Relaxed surfaces of Li2NbF6 (P-31m)

Miller indices refer to the conventional cell with roughly a = 5.0 Å, c = 4.6 Å. A slab's termination, or an adsorbate's site, needn't be the most stable one. Unless it was free, the lattice is the bulk crystal's, which may come from another functional.

A (10-11) slab (24 F, 8 Li and 4 Nb atoms, net moment 4 μB), relaxed in r2SCAN:
36
Lattice="4.8837 0 0 -2.3811 6.2691 0 0 0 27.9328" pbc="T T F"
F -0.759 5.301 7.427
F 1.584 4.122 8.476
F 3.128 0.745 8.957
Li 2.472 2.595 8.96
Nb -0.018 5.113 9.113
F -0.726 3.206 9.349
Li -0.154 1.443 9.895
F -1.647 6.023 9.993
F 1.558 2.262 10.611
F 0.697 5.026 10.975
F 3.877 1.321 11.604
Li 2.398 5.743 11.755
F 3.147 3.972 12.124
Nb 2.3 2.165 12.452
F 1.484 0.333 12.618
Li -0.112 4.823 12.833
F 0.719 3.047 13.235
F 1.553 5.626 13.647
F 3.027 2.123 14.285
F -1.023 4.702 14.698
Li -0.192 2.926 15.1
F 0.593 1.147 15.314
Nb 2.279 5.584 15.481
F 1.432 3.777 15.809
Li 2.181 2.006 16.178
F 3.083 0.158 16.328
F -1.002 2.723 16.957
F -1.862 5.487 17.322
F 1.342 1.726 17.94
Li 2.231 0.037 18.038
F 0.421 4.543 18.584
Nb -0.287 2.636 18.82
F 3.832 0.735 18.976
Li 2.107 5.154 18.972
F 2.995 3.627 19.456
F 0.454 2.448 20.505

A (10-10) slab (18 F, 6 Li and 3 Nb atoms, net moment 3 μB), relaxed in r2SCAN:
27
Lattice="4.628 0 0 0.0322 4.8836 0 0 0 26.2081" pbc="T T F"
F 3.531 1.71 7.513
F 1.32 3.544 7.461
Li 0.123 0.167 7.618
Nb 2.416 2.614 8.824
F 3.649 4.203 8.811
F 1.188 1.013 8.872
F 3.576 1.772 10.242
F 1.233 3.391 10.192
Li 0.043 0.159 10.287
F 1.2 0.937 11.74
Li 0.058 2.598 11.67
F 3.61 4.221 11.692
Nb 2.411 0.182 13.104
F 3.605 1.765 13.148
F 1.248 3.482 13.06
F 1.243 1.026 14.516
Li 0.167 2.65 14.539
F 3.653 4.31 14.468
Li 0.15 0.204 15.921
F 3.62 1.856 16.016
F 1.278 3.475 15.966
F 3.665 4.235 17.336
F 1.204 1.045 17.397
Nb 2.437 2.633 17.384
Li 0.07 0.197 18.59
F 3.534 1.703 18.747
F 1.322 3.538 18.695

A (20-21) slab (36 F, 12 Li and 6 Nb atoms, net moment 6 μB), relaxed in r2SCAN:
54
Lattice="4.8837 0 0 -2.4116 10.1545 0 0 0 28.0682" pbc="T T F"
F -0.833 10.031 7.452
F 3.277 1.941 8.363
F 1.583 9.274 8.759
Li -0.129 2.892 8.953
Nb 2.411 0.284 9.053
F 1.38 4.181 9.395
F 0.815 1.457 9.631
Li 2.464 8.024 9.713
F -0.744 8.701 9.913
F 3.059 6.239 10.242
F 3.87 3.457 10.56
F 3.117 0.758 10.875
Li -0.201 7.265 10.978
Nb 2.252 4.545 11.058
Li -0.113 1.767 11.337
F 1.55 8.206 11.394
F 0.637 5.671 11.585
F 1.479 2.869 11.866
F 0.64 0.187 12.266
Li 2.266 1.216 12.631
F -1.029 7.649 12.64
F 3.027 5.042 12.783
F 3.932 2.234 13.176
Nb 2.263 8.747 13.155
Li -0.15 6.024 13.372
F 0.67 9.817 13.624
F 1.447 7.053 13.888
F 0.6 4.45 14.18
F 1.376 1.686 14.444
Li 2.197 5.479 14.696
Nb -0.216 2.756 14.913
F -1.886 9.269 14.892
F -0.981 6.461 15.285
Li 2.191 0.133 15.437
F 3.075 3.854 15.428
F 3.818 1.161 15.802
F 0.567 8.634 16.202
F 1.409 5.832 16.483
F 0.496 3.297 16.674
Li 2.16 9.736 16.731
Nb -0.206 6.958 17.01
Li 2.247 4.238 17.09
F 1.341 0.59 17.193
F -1.824 8.046 17.508
F -1.013 5.264 17.826
F 2.79 2.802 18.156
Li -0.417 3.479 18.355
F 1.231 10.046 18.437
F 0.666 7.322 18.673
Nb 2.046 1.065 19.015
Li 2.176 8.611 19.115
F 0.464 2.229 19.309
F -1.231 9.562 19.705
F 2.879 1.472 20.617

A (11-22) slab (42 F, 14 Li and 7 Nb atoms, net moment 7 μB), relaxed in r2SCAN:
63
Lattice="6.7061 0 0 -0.0663 8.5633 0 0 0 28.7922" pbc="T T F"
F 5.299 0.161 7.453
F 3.283 1.461 9.062
F 3.328 4.439 9.145
F 3.232 7.409 9.051
Nb 4.786 0.161 9.232
Li 1.523 1.614 9.603
F 6.272 1.575 9.607
Li 1.478 7.26 9.585
F 6.222 7.323 9.598
F 1.484 3.093 10.707
F 1.449 5.768 10.669
F 1.576 0.146 10.838
Nb 2.982 4.45 10.963
Li 6.33 2.843 11.096
Li 6.303 6.038 11.073
F 4.498 0.172 11.219
F 4.432 3.069 11.313
F 4.42 5.846 11.301
F 6.503 7.375 12.418
F 6.495 1.574 12.472
F 6.456 4.464 12.471
Li 4.473 7.305 12.631
Li 4.547 1.622 12.66
Nb 1.216 0.193 12.794
F 2.622 4.47 12.912
F 2.559 7.332 13
F 2.599 1.579 13.054
F 4.703 0.173 14.054
F 4.739 3.096 14.072
F 4.701 5.904 14.066
Li 2.795 3.099 14.419
Nb 6.129 4.512 14.396
Li 2.757 5.925 14.373
F 0.915 0.287 14.738
F 0.851 3.12 14.726
F 0.813 5.927 14.72
F 2.953 7.445 15.738
F 2.993 1.691 15.793
F 2.93 4.553 15.881
Nb 4.402 0.267 15.998
Li 1.004 7.402 16.132
Li 1.079 1.719 16.161
F 5.802 4.559 16.321
F 5.763 7.45 16.321
F 5.755 1.649 16.374
F 1.132 3.177 17.491
F 1.12 5.954 17.479
F 1.12 0.288 17.573
Li 5.955 2.985 17.719
Li 5.928 6.18 17.697
Nb 2.57 4.574 17.829
F 4.043 0.314 17.954
F 4.103 3.256 18.123
F 4.068 5.931 18.085
F 6.036 1.701 19.194
Li 4.074 1.764 19.207
Li 4.028 7.409 19.189
F 5.986 7.449 19.186
Nb 0.832 0.299 19.56
F 2.224 4.584 19.647
F 2.319 1.614 19.741
F 2.269 7.562 19.73
F 0.319 0.3 21.339
